Relaxed surfaces of Cu3Ag (P4/nmm)

Miller indices refer to the conventional cell with roughly a = 2.7 Å, c = 14.3 Å. A slab's termination, or an adsorbate's site, needn't be the most stable one. Unless it was free, the lattice is the bulk crystal's, which may come from another functional.

A (104) slab (10 Ag and 30 Cu atoms), relaxed in r2SCAN with the first 8 atoms held:
40
Lattice="2.7464 0 0 0 17.5699 0 0 0 23.5146" pbc="T T F"
Cu 0.687 16.712 11.487
Ag 2.06 1.482 11.601
Cu 2.06 14.65 11.594
Cu 0.687 12.591 11.704
Cu 2.06 10.528 11.811
Ag 0.687 4.067 11.913
Cu 0.687 8.469 11.92
Cu 2.06 6.407 12.028
Ag 2.06 4.817 7.212
Cu 0.687 2.394 7.339
Cu 2.06 0.31 7.415
Ag 0.687 7.39 7.491
Cu 0.687 15.801 7.504
Cu 2.06 13.735 7.608
Cu 0.687 11.676 7.719
Cu 2.06 9.631 7.825
Cu 0.687 0.818 9.389
Ag 2.06 3.201 9.468
Cu 2.06 16.307 9.48
Cu 0.687 14.234 9.587
Ag 0.687 5.744 9.719
Cu 2.06 12.163 9.696
Cu 0.687 10.097 9.811
Cu 2.06 8.034 9.858
Cu 2.06 13.022 13.703
Cu 0.687 15.086 13.656
Cu 0.687 10.956 13.818
Ag 2.06 17.376 13.796
Cu 2.06 8.885 13.928
Ag 0.687 2.348 14.046
Cu 0.687 6.813 14.035
Cu 2.06 4.731 14.125
Cu 0.687 13.488 15.689
Cu 2.06 11.443 15.796
Cu 0.687 9.385 15.907
Cu 2.06 7.318 16.011
Ag 2.06 15.729 16.024
Cu 0.687 5.239 16.1
Cu 2.06 3.155 16.176
Ag 0.687 0.732 16.303

A (102) slab (8 Ag and 24 Cu atoms), relaxed in r2SCAN:
32
Lattice="2.7464 0 0 0 14.7711 0 0 0 24.1547" pbc="T T F"
Cu 2.06 1.275 7.52
Cu 2.06 9.416 7.688
Ag 0.687 7.135 7.848
Cu 0.687 14.105 8.115
Ag 2.06 4.534 8.277
Cu 2.06 12.1 8.604
Cu 0.687 2.374 9.162
Cu 0.687 10.275 9.45
Cu 2.06 0.403 9.907
Cu 2.06 8.281 9.996
Ag 0.687 6.016 10.416
Cu 0.687 13.135 10.443
Ag 2.06 3.574 11.062
Cu 2.06 11.215 11.21
Cu 0.687 1.371 11.74
Cu 0.687 9.262 11.862
Cu 2.06 14.152 12.293
Cu 2.06 7.272 12.415
Cu 0.687 12.199 12.944
Ag 0.687 5.069 13.093
Ag 2.06 2.627 13.739
Cu 2.06 10.279 13.712
Cu 0.687 0.362 14.159
Cu 0.687 8.24 14.248
Cu 2.06 13.14 14.705
Cu 2.06 6.269 14.993
Cu 0.687 11.315 15.551
Ag 0.687 4.11 15.877
Cu 2.06 9.309 16.04
Ag 2.06 1.508 16.306
Cu 0.687 13.998 16.466
Cu 0.687 7.368 16.634

A (105) slab (12 Ag and 36 Cu atoms), relaxed in r2SCAN with the first 18 atoms held:
48
Lattice="2.7464 0 0 0 19.4059 0 0 0 25.4481" pbc="T T F"
Ag 2.06 18.124 10.486
Ag 0.687 1.253 11.081
Cu 2.06 3.566 11.454
Cu 0.687 5.627 11.575
Cu 2.06 7.686 11.693
Cu 0.687 9.748 11.815
Cu 2.06 11.807 11.933
Cu 0.687 13.868 12.054
Ag 2.06 16.18 12.426
Ag 0.687 18.716 13.022
Cu 2.06 1.622 13.394
Cu 0.687 3.684 13.515
Cu 2.06 5.742 13.633
Cu 0.687 7.805 13.755
Cu 2.06 9.863 13.874
Cu 0.687 11.925 13.995
Ag 2.06 14.237 14.367
Ag 0.687 16.772 14.962
Ag 0.687 5.161 7.211
Cu 2.06 7.347 7.649
Cu 0.687 9.361 7.748
Cu 2.06 11.395 7.868
Cu 0.687 13.441 7.995
Cu 2.06 15.499 8.134
Cu 0.687 17.565 8.281
Ag 2.06 0.564 8.437
Ag 0.687 3.054 9.01
Cu 2.06 5.334 9.512
Cu 0.687 7.43 9.673
Cu 2.06 9.508 9.767
Cu 0.687 11.589 9.891
Cu 2.06 13.669 10.014
Cu 0.687 15.755 10.153
Cu 2.06 19.141 15.295
Cu 0.687 1.822 15.434
Cu 2.06 3.901 15.557
Cu 0.687 5.982 15.681
Cu 2.06 8.061 15.775
Cu 0.687 10.156 15.936
Ag 2.06 12.436 16.439
Ag 0.687 14.926 17.011
Cu 2.06 17.331 17.167
Cu 0.687 19.397 17.315
Cu 2.06 2.049 17.453
Cu 0.687 4.095 17.58
Cu 2.06 6.129 17.7
Cu 0.687 8.144 17.799
Ag 2.06 10.33 18.237

A (103) slab (10 Ag and 30 Cu atoms), relaxed in r2SCAN with the first 12 atoms held:
40
Lattice="2.7464 0 0 0 15.9969 0 0 0 25.7886" pbc="T T F"
Cu 2.06 11.258 11.141
Cu 0.687 9.232 11.526
Cu 2.06 7.202 11.908
Cu 0.687 5.176 12.293
Cu 2.06 3.147 12.676
Ag 0.687 0.813 12.876
Ag 2.06 14.206 12.913
Cu 0.687 11.872 13.113
Cu 2.06 9.843 13.496
Cu 0.687 7.817 13.88
Cu 2.06 5.787 14.262
Cu 0.687 3.761 14.647
Cu 2.06 9.891 7.4
Cu 0.687 7.863 7.679
Ag 0.687 3.582 8.049
Ag 2.06 1.005 8.116
Cu 2.06 5.851 8.065
Cu 0.687 14.643 8.521
Cu 2.06 12.587 8.757
Cu 0.687 10.617 9.236
Cu 2.06 8.563 9.598
Cu 0.687 6.538 9.98
Cu 2.06 4.502 10.308
Ag 0.687 2.212 10.481
Ag 2.06 15.648 10.567
Cu 0.687 13.276 10.728
Cu 2.06 1.743 15.06
Ag 0.687 15.368 15.222
Ag 2.06 12.807 15.308
Cu 0.687 10.517 15.48
Cu 2.06 8.481 15.808
Cu 0.687 6.456 16.19
Cu 2.06 4.402 16.553
Cu 0.687 2.432 17.032
Cu 2.06 0.376 17.268
Cu 0.687 9.168 17.723
Ag 2.06 11.437 17.739
Ag 0.687 14.014 17.672
Cu 2.06 7.156 18.109
Cu 0.687 5.128 18.388
